Relaxed structures: amorphous SiO2/HfO2 with an oxide layer of 50% Be and 50% Nd

Each slab has the added oxide between SiO2 below and HfO2 above. Learned potentials melted, quenched and relaxed it. DFT then relaxed only its middle, for up to 12 steps.

A slab (Be4Hf24Nd4O106Si24), relaxed in r2SCAN:
162
Lattice="10.5 0 0 0 10.5 0 0 0 28" pbc="T T F"
O 4.016 4.548 5.195
O 1.372 5.433 5.314
O 9.2 5.596 5.267
O 5.059 8.904 5.276
O 6.581 5.103 5.401
O 3.246 7.139 5.374
O 7.426 7.683 5.44
O 7.062 10.428 5.513
O 5.934 2.507 5.559
O 8.515 2.015 5.662
O 2.529 9.743 5.653
O 0.161 3.307 5.835
Si 2.9 5.617 5.782
Si 7.759 6.128 5.849
Si 5.436 4.038 5.866
Si 3.629 8.592 5.946
Si 6.535 8.962 5.942
O 0.315 0.647 5.965
Si 0.003 4.905 5.988
Si 7.073 1.446 6.092
Si 9.963 1.967 6.365
Si 1.467 10.311 6.738
O 2.956 5.472 7.408
O 5.168 4.098 7.482
O 7.894 6.068 7.46
O 0.84 8.974 7.456
O 10.377 5.223 7.587
O 3.792 8.636 7.582
O 6.391 8.9 7.581
O 7.075 1.338 7.711
O 2.117 0.875 7.811
O 5.305 6.587 7.941
O 9.82 1.981 7.985
Si 4.356 5.309 8.206
O 4.625 1.343 8.29
Si 5.158 8.145 8.323
Si 9.157 5.873 8.44
Si 10.497 8.74 8.834
O 9.377 9.924 8.813
Si 3.167 1.297 8.974
Si 6.093 1.67 8.965
O 9.772 7.277 9.033
Si 9.591 0.993 9.255
O 6.463 3.215 9.563
O 8.752 4.869 9.636
O 2.886 2.692 9.764
O 3.969 5.064 9.751
O 5.324 8.068 9.917
O 3.038 0.096 10.028
O 6.069 0.624 10.143
O 1.038 8.699 10.113
O 8.49 1.641 10.22
O 0.298 0.795 10.338
Si 7.369 4.303 10.368
O 6.561 5.683 10.62
Si 3.288 3.936 10.762
Si 2.181 9.627 10.935
Si 6.079 7.171 11.043
O 3.243 8.553 11.402
O 1.996 4.495 11.54
O 7.295 8.1 11.505
Be 5.854 0.905 11.57
O 7.99 3.604 11.732
Nd 0.673 6.325 11.695
Si 8.317 1.988 11.83
Si 10.434 0.29 11.891
O 4.241 3.626 12.032
O 9.414 9.542 12.081
O 1.431 10.276 12.248
O 4.998 6.888 12.281
O 7.17 1.063 12.42
O 4.665 0.968 12.493
O 9.751 1.621 12.55
Si 8.408 8.353 12.693
O 9.278 6.982 12.777
Si 3.634 7.798 12.769
Be 4.231 2.363 12.915
O 2.339 6.863 13.04
O 0.564 4.879 13.591
Be 5.327 5.93 13.612
O 6.591 5.202 13.715
O 4.221 8.738 13.905
Hf 2.552 4.583 13.993
O 7.62 8.706 14.042
Nd 8.861 4.986 14.182
Nd 5.944 10.388 14.161
O 3.688 2.78 14.294
O 4.063 5.742 14.444
O 7.444 2.951 14.466
Be 6.309 3.964 14.582
O 2.06 3.972 15.755
O 5.649 1.324 15.961
O 1.837 6.523 16.01
O 9.136 6.543 15.969
O 5.675 3.88 16.052
O 5.928 6.593 16.078
Nd 3.838 7.762 16.057
O 1.871 9.162 16.141
O 5.865 9.2 16.145
O 2.066 1.416 16.163
O 9.214 1.381 16.163
O 9.257 3.887 16.207
O 9.204 9.075 16.239
Hf 3.829 2.536 16.283
Hf 7.459 2.506 16.461
Hf 7.467 7.838 16.483
Hf 0.402 2.472 16.578
Hf 0.368 7.827 16.577
Hf 2.138 5.204 17.567
Hf 5.674 5.269 17.607
Hf 9.154 5.247 17.732
Hf 2.16 10.426 17.673
Hf 5.598 10.445 17.711
Hf 9.148 10.447 17.711
O 3.912 1.095 17.769
O 3.882 6.222 17.779
O 7.365 1.03 17.879
O 0.398 1.076 18.017
O 3.761 3.753 17.953
O 0.353 6.349 18.009
O 7.483 6.37 17.974
O 0.517 3.785 18.098
O 7.4 3.81 18.071
O 3.894 9.11 18.093
O 7.426 9.024 18.159
O 0.388 9.052 18.198
O 2.148 4.938 19.786
O 5.65 4.939 19.785
O 9.148 4.938 19.785
O 2.147 10.191 19.798
O 5.65 10.189 19.795
O 9.146 10.19 19.8
O 2.148 2.41 19.985
O 5.645 2.411 19.986
O 9.146 2.411 19.986
O 2.148 7.664 19.99
O 5.646 7.663 19.989
O 9.148 7.663 19.99
Hf 0.398 3.525 20.267
Hf 3.897 3.524 20.269
Hf 7.396 3.525 20.267
Hf 0.398 8.778 20.282
Hf 3.898 8.776 20.28
Hf 7.397 8.777 20.281
Hf 2.147 0.941 21.38
Hf 5.647 0.939 21.379
Hf 9.146 0.943 21.381
Hf 2.147 6.186 21.372
Hf 5.646 6.186 21.372
Hf 9.147 6.185 21.372
O 0.397 4.89 21.742
O 3.898 4.89 21.742
O 7.4 4.891 21.742
O 0.397 2.086 21.797
O 3.895 2.084 21.8
O 7.395 2.086 21.798
O 0.397 7.33 21.801
O 3.896 7.33 21.802
O 7.395 7.331 21.8
O 0.398 10.144 21.757
O 3.901 10.142 21.754
O 7.395 10.144 21.756

A slab (Be4Hf24Nd4O106Si24), relaxed in r2SCAN:
162
Lattice="10.5 0 0 0 10.5 0 0 0 29" pbc="T T F"
O 6.726 3.791 5.383
O 4.233 2.712 5.453
O 1.91 1.123 5.843
O 9.252 4.657 5.879
O 4.84 5.424 6.047
Si 5.255 3.833 6.068
O 0.233 6.815 6.196
O 0.331 9.541 6.218
Si 3.357 1.663 6.369
Si 7.985 3.82 6.411
O 4.16 0.255 6.597
O 8.288 2.269 6.73
O 8.543 8.26 6.672
Si 10.364 5.351 6.835
Si 10.164 8.204 6.831
Si 1.011 0.326 6.944
O 1.026 4.237 6.978
O 6.202 9.382 7.071
O 4.175 7.852 7.203
Si 4.406 6.244 7.413
Si 4.647 9.438 7.45
O 10.489 1.35 7.65
O 2.946 2.609 7.65
O 5.408 3.419 7.665
Si 7.622 9.087 7.725
O 7.623 4.59 7.801
O 3.037 5.492 7.803
Si 8.918 1.454 7.968
Si 2.288 4.052 7.979
O 8.337 10.475 8.062
O 1.908 10.267 8.168
O 9.9 5.67 8.367
O 10.433 8.205 8.445
O 5.475 5.844 8.621
Si 6.268 4.406 8.654
O 4.267 9.809 8.991
O 7.386 8.302 9.11
O 8.599 2.178 9.365
Si 10.288 6.881 9.373
Si 2.742 9.84 9.527
O 1.89 3.966 9.561
O 6.604 3.811 10.083
O 2.483 8.388 10.278
O 0.771 6.223 10.456
O 9.061 7.151 10.471
Si 8.13 8.545 10.522
Si 7.848 2.877 10.645
O 2.576 0.438 10.669
Si 1.874 5.045 10.742
O 3.233 5.884 10.878
O 9.196 9.683 10.944
Si 3.057 7.405 11.476
O 7.342 1.75 11.639
O 8.796 3.863 11.592
O 6.946 8.649 11.554
O 4.521 7.821 11.943
Si 2.15 0.454 12.236
O 1.354 4.502 12.184
O 0.8 10.088 12.41
O 1.763 1.993 12.465
Nd 9.399 5.948 12.545
Si 9.725 9.717 12.533
Si 6.004 7.861 12.585
O 6.794 6.464 12.807
O 2.042 7.279 12.758
O 3.367 0.025 13.208
O 9.492 8.234 13.176
Si 1.793 3.344 13.289
O 6.102 3.765 13.3
O 8.901 0.234 13.493
Nd 8.166 2.483 13.536
O 3.305 3.631 13.836
Be 6.548 5.278 13.785
O 5.893 8.804 13.89
Si 4.855 3.808 14.334
O 0.654 3.341 14.415
O 8.121 5.012 14.423
O 5.121 5.401 14.741
Hf 1.698 7.315 14.708
Hf 4.152 9.648 14.82
O 10.389 6.154 14.925
O 1.617 9.232 14.948
O 3.704 7.72 15.067
Nd 7.883 9.338 15.23
O 5.192 2.798 15.544
Si 8.878 5.899 15.605
O 2.435 5.726 15.954
O 8.094 7.223 15.958
O 5.788 10.139 16.012
O 8.143 2.114 16.086
O 9.697 10.409 16.259
Hf 4.268 6.275 16.468
Be 9.399 1.357 16.579
Nd 0.902 4.09 16.566
O 3.316 10.455 16.55
Hf 1.179 10.126 16.682
O 9.125 4.895 16.884
Hf 6.575 2.931 17.042
O 5.683 4.887 17.206
O 0.172 1.915 17.341
O 0.767 8.357 17.388
O 4.288 8.004 17.686
Hf 4.941 10.091 17.878
O 5.783 1.552 18.167
O 0.545 5.462 18.457
O 3.671 5.597 18.507
O 6.78 9.218 18.454
O 1.659 10.463 18.72
O 7.38 3.812 18.757
O 1.973 3.23 19.049
Hf 9.045 5.084 18.956
Be 3.776 7.244 18.986
O 7.388 6.273 19.111
Hf 5.696 5.038 19.231
Hf 0.658 1.686 19.331
Hf 0.729 8.634 19.352
Hf 2.019 5.154 19.644
Be 5.291 1.726 19.721
O 2.296 7.328 19.671
O 4.643 0.214 19.846
O 9.616 7.236 19.844
Hf 7.185 8.077 19.847
O 4.83 3.332 19.909
O 9.867 3.423 19.859
O 5.125 7.052 19.923
O 9.991 10.418 19.901
O 0.753 1.73 21.489
O 6.003 1.733 21.489
O 0.75 5.22 21.491
O 6.002 5.223 21.491
O 0.749 8.721 21.487
O 5.998 8.726 21.485
O 3.475 1.723 21.689
O 8.724 1.724 21.683
O 3.473 5.221 21.69
O 8.723 5.223 21.687
O 3.47 8.719 21.683
O 8.722 8.725 21.677
Hf 4.59 3.473 21.977
Hf 9.839 3.474 21.973
Hf 4.585 6.971 21.973
Hf 9.835 6.973 21.97
Hf 4.584 10.471 21.971
Hf 9.836 10.474 21.969
Hf 2 1.72 23.076
Hf 7.251 1.722 23.073
Hf 1.999 5.218 23.078
Hf 7.251 5.223 23.076
Hf 1.998 8.717 23.074
Hf 7.25 8.723 23.069
O 0.702 6.97 23.446
O 5.954 6.978 23.444
O 0.702 10.474 23.443
O 5.953 10.477 23.442
O 0.706 3.473 23.451
O 3.148 3.469 23.503
O 5.957 3.476 23.452
O 8.398 3.471 23.497
O 3.144 6.97 23.501
O 8.395 6.976 23.495
O 3.143 10.465 23.496
O 8.395 10.471 23.494

A slab (Be4Hf24Nd4O106Si24), relaxed in r2SCAN:
162
Lattice="10.5 0 0 0 10.5 0 0 0 29" pbc="T T F"
O 2.177 1.953 5.167
O 4.917 3.121 5.429
O 10.025 1.533 5.585
O 7.594 2.522 5.681
O 1.139 9.95 5.687
O 7.888 10.375 5.814
Si 1.027 1.058 5.945
Si 3.613 2.255 5.94
O 4.228 0.771 6.114
Si 8.544 1.323 6.23
O 7.317 7.693 6.211
Si 6.32 3.353 6.266
O 6.665 4.953 6.273
O 0.892 7.412 6.426
O 9.104 5.886 6.546
O 3.289 8.769 6.565
Si 1.653 8.799 6.734
O 0.946 4.78 6.768
Si 7.343 9.203 6.814
Si 7.544 6.204 6.854
Si 0.102 6.146 7.075
Si 4.272 9.977 7.083
O 3.107 3.1 7.24
O 5.803 9.532 7.206
O 1.308 1.248 7.551
O 6.145 2.661 7.744
Si 2.081 4.221 7.775
O 8.712 1.345 7.874
O 3.034 5.487 8.131
O 8.376 9.32 8.094
O 1.35 9.315 8.276
O 7.179 6.339 8.432
O 3.615 0.023 8.468
Si 2.012 0.276 8.662
O 10.498 6.438 8.655
O 4.746 7.527 8.776
Si 8.544 0.18 8.998
O 1.516 3.667 9.147
Si 6.285 2.118 9.279
Si 3.594 6.45 9.262
O 7.078 0.682 9.536
Si 5.966 6.658 9.5
O 7.285 3.235 9.939
O 2.311 7.116 9.985
O 1.839 0.86 10.133
O 4.791 5.569 10.058
Si 0.679 6.828 10.116
O 9.585 0.084 10.204
O 4.971 1.934 10.166
O 9.833 3.294 10.306
Si 0.776 3.914 10.521
O 6.527 7.323 10.869
Si 8.431 3.121 11.039
O 0.714 5.425 11.021
O 10.291 7.806 10.964
O 5.501 9.661 11.259
Si 1.83 1.448 11.623
O 1.645 3.101 11.639
Si 9.529 0.428 11.821
O 8.548 1.752 11.912
Hf 5.162 0.927 11.983
Si 5.697 8.268 12.025
O 8.156 4.337 12.106
O 0.529 0.84 12.331
O 3.242 1.354 12.392
O 5.982 2.742 12.483
O 4.174 7.873 12.525
Nd 8.776 7.627 12.687
O 8.98 9.799 12.759
Nd 3.739 3.892 13.035
Si 6.883 3.953 13.059
O 6.713 8.202 13.231
O 5.835 5.145 13.338
O 2.953 5.974 13.746
O 5.384 0.231 13.906
Si 3.53 7.483 13.969
O 7.392 3.659 14.563
O 2.214 8.197 14.69
O 2.114 3.339 14.893
Be 5.912 4.544 14.943
O 4.757 3.511 14.991
O 9.369 7.22 15.009
O 4.636 7.812 15.129
Nd 1.229 5.899 15.316
Hf 5.435 9.851 15.586
Be 3.508 3.58 15.821
Be 2.299 9.171 15.936
O 6.238 5.572 16.031
O 6.89 8.186 15.968
O 10.319 1.2 16.055
Be 5.666 7.065 16.075
Nd 8.312 2.37 16.161
Si 8.423 7.712 16.217
O 3.409 10.265 16.188
O 10.346 4.07 16.326
O 3.146 5.101 16.373
O 6.649 0.769 16.514
Hf 1.257 2.56 16.529
O 1.279 8.944 17.128
O 3.241 2.591 17.156
O 8.953 8.944 17.164
O 8.452 6.58 17.469
O 1.159 6.229 17.648
O 5.189 7.036 17.65
Hf 10.299 10.427 17.708
O 5.139 9.826 17.91
O 8.166 3.971 17.981
Hf 6.553 5.272 17.96
O 1.437 1.015 18.113
Hf 3.443 0.636 18.162
Hf 10.058 4.887 18.194
O 8.668 1.036 18.277
Hf 3.043 4.782 18.251
O 1.254 3.674 18.453
Hf 6.723 0.519 18.599
O 4.965 4.307 18.615
Hf 1.457 7.905 18.937
O 5.048 1.654 18.975
Hf 8.556 7.981 19.17
Hf 4.95 8.195 19.165
O 3.092 9.165 19.17
O 3.139 6.528 19.413
O 10.296 9.111 19.365
O 6.927 9.164 19.442
O 6.862 6.567 19.5
O 10.094 6.552 19.483
O 10.079 4.126 20.188
O 3.151 4.004 20.344
O 6.74 3.977 20.409
O 2.995 1.502 20.518
O 6.953 1.452 20.552
Hf 4.95 2.998 20.598
O 10.193 1.694 20.672
Hf 1.399 2.923 20.791
Hf 8.457 2.993 20.9
O 1.433 7.46 21.201
O 4.935 7.459 21.195
O 8.447 7.455 21.199
Hf 3.204 5.925 21.397
Hf 6.709 5.923 21.397
Hf 10.205 5.922 21.399
O 1.454 4.936 21.896
O 4.955 4.939 21.894
O 8.453 4.932 21.904
O 1.438 10.03 21.877
O 4.943 10.031 21.865
O 8.438 10.026 21.88
Hf 3.185 0.631 22.414
Hf 6.686 0.63 22.426
Hf 10.183 0.628 22.424
O 1.443 1.966 22.579
O 4.942 1.966 22.581
O 8.444 1.962 22.597
Hf 1.44 8.362 23.006
Hf 4.941 8.367 23.001
Hf 8.444 8.358 23.007
O 3.194 7.111 23.138
O 6.694 7.113 23.135
O 10.195 7.107 23.144
O 10.19 9.548 23.726
O 3.196 9.553 23.717
O 6.684 9.551 23.726

A slab (Be4Hf24Nd4O106Si24), relaxed in r2SCAN:
162
Lattice="10.5 0 0 0 10.5 0 0 0 28" pbc="T T F"
O 7.251 0.693 5.073
O 0.292 7.362 5.104
O 4.544 0.043 5.157
O 1.915 9.595 5.229
O 9.718 9.804 5.189
O 3.735 7.748 5.298
O 5.562 2.706 5.547
O 0.119 4.393 5.522
Si 5.759 1.071 5.71
Si 0.486 8.895 5.674
Si 3.477 9.357 5.679
Si 8.717 0.44 5.805
O 9.642 1.796 5.804
O 4.323 5.068 5.804
Si 0.344 5.976 6.001
Si 3.5 6.407 6.26
Si 5.507 4.121 6.419
Si 10.071 3.192 6.516
O 1.92 6.02 6.478
O 6.832 5.11 6.551
O 9.479 6.137 6.93
O 5.866 0.78 7.307
O 8.721 3.647 7.281
O 0.529 8.757 7.308
O 3.595 9.379 7.308
O 8.28 10.356 7.277
Si 8.234 5.179 7.418
O 0.654 3.058 7.732
O 4.152 6.838 7.687
O 6.113 8.684 7.693
O 5.189 3.599 7.927
Si 6.819 10.139 7.96
Si 4.563 8.34 8.112
O 0.574 0.648 8.304
Si 0.458 9.596 8.68
O 7.504 5.349 8.898
Si 0.568 2.081 8.971
Si 6.072 4.257 9.287
O 9.59 9.216 9.494
O 7.075 10.303 9.527
O 9.601 2.293 9.633
O 1.68 9.109 9.612
O 4.262 8.418 9.693
O 0.214 5.807 9.777
O 1.782 2.252 10.02
O 6.685 3.01 10.022
Nd 8.865 7.051 10.285
Be 8.288 9.798 10.271
O 5.364 5.267 10.384
Si 2.942 8.81 10.557
Si 9.291 2.704 11.146
Si 0.375 5.161 11.217
O 3.365 10.218 11.231
Be 6.619 2.16 11.272
O 9.463 4.295 11.405
O 8.169 8.97 11.549
Si 1.664 2.608 11.609
O 2.565 7.643 11.619
O 1.62 4.228 11.679
O 8.09 1.911 11.845
O 7.083 6.702 11.826
O 0.139 2.022 11.933
O 5.433 1.487 12.016
Si 5.83 5.616 11.962
Si 4.032 0.75 12.247
O 0.225 6.466 12.214
Be 7.127 8.237 12.325
O 2.895 1.956 12.419
O 6.004 4.231 12.735
Si 1.477 7.362 12.835
O 4.856 6.546 12.943
O 0.973 8.804 13.308
O 6.183 8.808 13.505
O 4.258 10.474 13.659
Nd 9.428 1.477 13.928
O 8.745 3.62 14.147
O 2.077 6.515 14.09
Be 5.782 10.299 14.067
Si 5.363 7.504 14.169
O 0.879 2.787 14.283
Nd 5.239 2.944 14.423
O 6.559 0.887 14.915
Nd 2.214 9.627 14.927
O 6.499 6.818 15.081
O 4.102 7.851 15.146
O 3.147 4.086 15.178
O 0.145 0.283 15.343
O 3.12 1.512 15.289
Si 2.089 2.813 15.27
Si 8.324 3.764 15.633
O 6.768 4.124 15.857
Hf 2.947 6.133 15.857
O 8.696 2.335 16.433
O 1.449 7.678 16.575
O 8.91 4.868 16.748
O 1.556 2.497 16.845
O 1.485 5.146 16.925
O 4.812 5.527 16.944
Hf 6.879 6.145 16.868
O 5.084 2.432 16.959
O 8.66 7.393 16.952
O 5.011 10.312 16.997
O 8.523 10.339 17.034
Hf 6.77 0.981 17.094
Hf 10.376 0.926 17.206
O 1.774 10.381 17.175
Hf 10.411 6.453 17.31
Hf 3.446 1.196 17.384
O 6.572 7.748 18.164
O 3.409 7.836 18.302
Hf 4.945 4.001 18.377
Hf 8.511 8.886 18.415
O 7.079 2.378 18.53
Hf 8.611 3.592 18.548
Hf 1.587 3.827 18.495
Hf 1.709 8.846 18.482
Hf 5.014 8.951 18.526
O 10.308 2.533 18.61
O 3.294 2.621 18.735
O 6.852 5.002 18.769
O 10.421 7.796 18.751
O 10.318 5.109 18.935
O 6.814 10.221 18.908
O 10.294 10.258 18.883
O 3.266 5.033 18.998
O 3.382 10.341 19.016
O 1.575 3.9 20.588
O 5.075 3.898 20.586
O 8.572 3.9 20.589
O 5.074 9.147 20.587
O 8.572 9.15 20.584
O 1.577 9.15 20.585
O 1.575 1.177 20.781
O 5.074 1.174 20.781
O 8.574 1.176 20.78
O 1.573 6.425 20.779
O 5.074 6.422 20.78
O 8.573 6.425 20.78
Hf 3.324 0.059 21.072
Hf 6.823 0.059 21.071
Hf 10.324 0.062 21.067
Hf 3.323 5.309 21.069
Hf 6.823 5.309 21.072
Hf 10.323 5.31 21.072
Hf 1.575 2.645 22.172
Hf 5.075 2.644 22.169
Hf 8.574 2.645 22.171
Hf 1.575 7.895 22.168
Hf 5.074 7.893 22.17
Hf 8.574 7.895 22.167
O 3.325 3.936 22.542
O 6.822 3.936 22.544
O 10.324 3.938 22.544
O 3.323 9.186 22.543
O 6.824 9.186 22.543
O 10.323 9.188 22.537
O 3.324 1.495 22.598
O 6.825 1.495 22.597
O 10.324 1.497 22.596
O 3.323 6.745 22.594
O 6.824 6.745 22.596
O 10.324 6.748 22.595

A slab (Be4Hf24Nd4O106Si24), relaxed in r2SCAN:
162
Lattice="10.5 0 0 0 10.5 0 0 0 29" pbc="T T F"
O 6.674 5.241 5.459
O 9.338 4.465 5.599
O 5.724 2.921 5.703
O 8.583 6.984 5.688
O 5.652 0.36 5.832
O 3.814 4.537 5.914
O 0.122 8.522 5.931
O 7.84 9.416 5.927
O 0.932 2.723 5.976
Si 8.158 5.497 6.088
O 5.369 8.294 6.079
O 1.144 0.239 6.173
Si 5.435 4.437 6.158
O 3.397 1.702 6.266
O 3.029 6.829 6.295
Si 9.041 8.372 6.345
Si 5.002 1.686 6.449
Si 6.322 9.556 6.493
Si 0.051 3.935 6.553
Si 1.845 1.586 6.676
O 1.177 5.092 6.776
O 2.973 9.179 6.82
Si 1.333 9.261 6.777
Si 2.759 5.348 6.877
Si 4.019 7.942 6.911
O 5.596 4.886 7.72
O 8.157 5.403 7.716
O 9.838 3.473 7.948
O 5.412 1.902 7.994
O 8.956 8.503 7.967
O 6.14 9.698 8.111
O 1.737 1.59 8.296
O 4.577 7.365 8.347
O 0.969 8.95 8.334
O 3.217 5.222 8.459
Si 8.679 4.283 8.766
Si 4.744 5.787 8.773
O 9.903 0.354 9.029
Si 9.995 9.21 8.979
O 7.448 3.324 9.225
Si 6.306 2.176 9.326
Si 0.773 1.21 9.586
Si 5.843 9.896 9.677
O 6.793 0.717 9.918
O 9.225 5.105 10.018
O 4.29 10.298 10.052
O 5.411 5.865 10.191
O 9.78 8.541 10.399
O 1.699 0.209 10.512
O 5.303 2.719 10.452
O 0.466 2.437 10.651
O 6.127 8.649 10.714
Be 5.735 7.114 10.983
Si 3.163 0.15 11.168
Si 8.94 5.215 11.591
O 2.279 4.133 11.789
O 3.543 1.544 11.938
Si 9.448 8.271 11.941
Si 5.052 2.232 11.965
Si 0.885 3.36 11.98
O 7.484 4.588 11.962
O 8.864 6.75 12.083
O 10.156 4.436 12.291
O 3.173 9.441 12.31
O 5.749 6.664 12.47
O 4.972 3.854 12.619
O 8.485 9.314 12.63
O 5.997 1.171 12.665
O 0.385 8.29 12.694
Be 3.351 4.231 12.818
Si 6.184 5.125 12.761
Nd 6.38 9.43 13.07
O 0.938 2.674 13.47
Si 2.967 8.869 13.8
O 2.354 7.274 13.912
Si 0.788 7.97 14.201
O 3.239 4.551 14.316
O 6.516 5.049 14.346
O 4.323 9.113 14.576
O 1.644 9.365 14.714
Be 2.861 5.967 14.92
O 6.879 7.827 15.001
O 10.242 7.253 15.099
Hf 1.016 3.646 15.203
O 5.195 2.337 15.403
Hf 5.109 4.211 15.553
O 4.077 6.502 15.816
Nd 8.325 6.303 15.892
O 9.683 3.582 15.965
O 1.708 5.527 15.992
Hf 5.331 8.104 16.108
O 2.032 2.413 16.292
O 6.02 10.073 16.406
Be 5.539 1.256 16.47
O 6.732 4.404 16.84
Nd 2.478 10.46 17.217
O 6.798 1.637 17.406
O 4.115 4.611 17.425
Hf 8.306 3.152 17.531
O 3.518 8.392 17.538
O 8.753 8.505 17.464
O 9.204 1.183 17.553
O 4.299 1.419 17.631
Hf 2.714 6.299 17.631
Hf 7.679 10.221 17.689
O 8.904 5.136 17.872
O 6.049 7.442 17.925
Hf 2.893 3.044 18.07
O 0.898 6.949 18.448
O 0.761 9.848 18.47
O 1.736 4.603 18.58
O 1.718 1.655 18.816
Nd 5.834 5.11 19.01
Hf 10.019 8.364 19.006
Hf 10.379 1.146 19.192
Hf 10.363 5.152 19.181
Hf 4.81 8.552 19.215
O 6.337 10.107 19.173
Hf 5.56 1.58 19.26
O 6.892 3.111 19.36
O 9.629 3.134 19.352
O 3.895 6.671 19.55
O 4.126 3.079 19.686
O 8.998 10.123 19.675
O 3.767 10.165 19.673
O 9.132 6.692 19.793
O 5.087 1.392 21.311
O 10.338 1.401 21.316
O 5.081 4.895 21.306
O 10.332 4.909 21.312
O 5.088 8.391 21.314
O 10.34 8.415 21.323
O 2.558 1.399 21.508
O 7.808 1.399 21.511
O 2.552 4.898 21.499
O 7.804 4.905 21.506
O 2.558 8.401 21.511
O 7.81 8.403 21.518
Hf 3.668 3.149 21.788
Hf 8.918 3.154 21.793
Hf 3.672 6.648 21.789
Hf 8.922 6.653 21.802
Hf 3.673 10.149 21.794
Hf 8.926 10.154 21.806
Hf 1.085 1.402 22.901
Hf 6.334 1.397 22.899
Hf 1.084 4.902 22.896
Hf 6.33 4.898 22.894
Hf 1.09 8.403 22.906
Hf 6.335 8.396 22.902
O 5.033 3.149 23.265
O 2.228 3.153 23.318
O 7.475 3.15 23.317
O 10.284 3.161 23.267
O 2.234 6.648 23.317
O 5.037 6.641 23.268
O 7.48 6.646 23.327
O 10.291 6.658 23.276
O 5.038 10.145 23.272
O 2.233 10.154 23.323
O 7.48 10.15 23.329
O 10.29 10.162 23.287

A slab (Be4Hf24Nd4O106Si24), relaxed in r2SCAN:
162
Lattice="10.5 0 0 0 10.5 0 0 0 29" pbc="T T F"
O 9.456 5.36 5.459
O 6.75 5.894 5.48
O 4.896 7.964 5.455
O 4.37 0.25 5.755
O 1.628 4.806 5.841
O 0.571 7.324 5.755
O 4.18 5.397 5.913
O 2.514 9.02 5.856
Si 5.356 6.507 6.074
O 6.089 2.103 6.222
O 3.513 2.834 6.2
Si 0.357 5.767 6.194
Si 4.083 9.208 6.179
O 0.042 10.028 6.209
Si 8.049 5.33 6.285
Si 1.043 8.726 6.415
Si 3.06 4.377 6.514
Si 4.574 1.642 6.573
O 7.927 3.803 6.794
O 8.487 1.21 6.991
Si 7.349 2.369 7.202
Si 9.803 0.37 7.413
O 8.207 6.273 7.606
O 5.62 6.753 7.656
O 0.142 5.611 7.815
O 4.476 9.098 7.76
O 1.114 8.47 8.008
O 0.369 1.413 8.118
O 2.906 4.525 8.137
O 4.504 1.344 8.178
O 9.441 9.755 8.542
Si 4.758 7.742 8.594
O 6.78 2.412 8.738
Si 9.351 6.058 8.72
O 3.315 7.041 8.76
Si 0.017 8.71 9.165
Si 5.514 1.617 9.393
Si 3.304 5.508 9.369
O 9.697 7.382 9.563
Si 0.593 1.817 9.696
O 8.915 4.951 9.804
O 5.87 0.171 10.008
O 0.871 3.365 10.038
O 4.695 5.088 10.016
O 5.525 8.083 9.973
O 1.911 1.008 10.158
O 0.817 9.156 10.489
O 9.814 1.42 10.64
O 2.189 5.473 10.564
O 3.507 9.533 10.637
O 4.97 2.463 10.652
Si 5.126 9.442 10.749
Be 5.126 4.011 10.947
Si 2.045 10.108 10.935
Si 1.395 4.277 11.288
Si 9.037 4.925 11.395
O 8.579 3.465 11.921
Si 8.982 1.848 11.966
O 0.064 4.995 11.989
O 7.627 1.048 12.128
O 8.181 6.086 12.118
O 5.762 4.072 12.341
O 5.522 9.549 12.287
O 2.133 3.469 12.453
O 1.874 10.355 12.508
Nd 5.705 1.673 12.837
O 9.828 1.832 13.362
Be 6.406 9.322 13.486
Si 7.831 6.744 13.568
O 7.619 8.343 13.667
Be 2.044 3.042 13.899
Si 5.981 4.482 13.895
O 6.464 6.036 14.108
Si 1.773 10.497 14.089
O 7.149 3.454 14.401
O 2.155 1.546 14.497
Nd 9.477 3.896 14.484
O 5.94 10.425 14.544
O 4.555 4.214 14.582
O 9.077 6.416 14.576
O 0.286 10.183 14.679
Be 9.717 0.962 14.753
O 2.848 9.517 14.776
O 1.51 3.88 15.125
O 8.399 0.201 15.155
Nd 9.299 8.562 15.63
Si 6.934 0.021 15.82
O 10.048 2.147 15.875
Nd 3.356 5.356 16.029
O 4.556 7.625 16.207
O 7.084 8.976 16.41
Hf 1.462 2.188 16.475
Hf 3.189 9.014 16.616
O 6.456 1.262 16.81
O 3.466 2.702 16.821
O 1.748 7.591 16.83
O 1.847 0.193 17.175
O 5.347 5.387 17.363
Hf 6.234 7.34 17.411
O 8.219 6.623 17.551
O 4.615 10.167 17.734
O 8.755 0.255 17.789
O 1.663 5.161 17.833
Hf 4.475 1.842 18.201
Hf 7.712 1.932 18.277
O 8.786 3.627 18.369
O 1.246 2.32 18.548
O 5.976 3.063 18.715
Hf 1.488 7.159 18.761
O 4.865 7.343 18.899
O 0.035 8.691 18.937
O 2.725 8.78 19.038
Hf 8.615 5.403 19.058
O 6.868 8.735 19.082
Hf 1.469 0.061 19.155
Hf 4.978 5.005 19.258
O 3.606 3.427 19.379
Hf 1.748 4.053 19.431
Hf 8.689 9.666 19.37
Hf 4.863 9.225 19.476
O 3.401 0.716 19.771
O 7.081 0.79 19.803
O 6.813 5.752 19.836
O 3.044 5.91 19.829
O 10.477 5.913 19.752
O 10.203 0.628 19.921
O 1.565 4.712 21.46
O 5.072 4.712 21.462
O 8.566 4.709 21.464
O 1.565 9.961 21.46
O 5.075 9.961 21.461
O 8.566 9.96 21.464
O 1.564 1.985 21.653
O 5.067 1.986 21.655
O 8.564 1.984 21.66
O 1.567 7.236 21.652
O 5.069 7.236 21.656
O 8.567 7.235 21.658
Hf 3.317 0.872 21.944
Hf 6.816 0.869 21.949
Hf 10.314 0.87 21.947
Hf 3.317 6.122 21.944
Hf 6.818 6.119 21.948
Hf 10.316 6.121 21.946
Hf 1.566 3.456 23.042
Hf 5.067 3.456 23.044
Hf 8.565 3.455 23.047
Hf 1.568 8.706 23.043
Hf 5.07 8.706 23.045
Hf 8.569 8.705 23.047
O 3.315 4.748 23.414
O 6.816 4.746 23.421
O 10.315 4.748 23.418
O 3.318 9.998 23.413
O 6.817 9.996 23.423
O 10.317 9.998 23.419
O 3.314 2.308 23.468
O 6.813 2.305 23.474
O 10.317 2.307 23.471
O 3.317 7.558 23.469
O 6.818 7.555 23.474
O 10.32 7.557 23.47
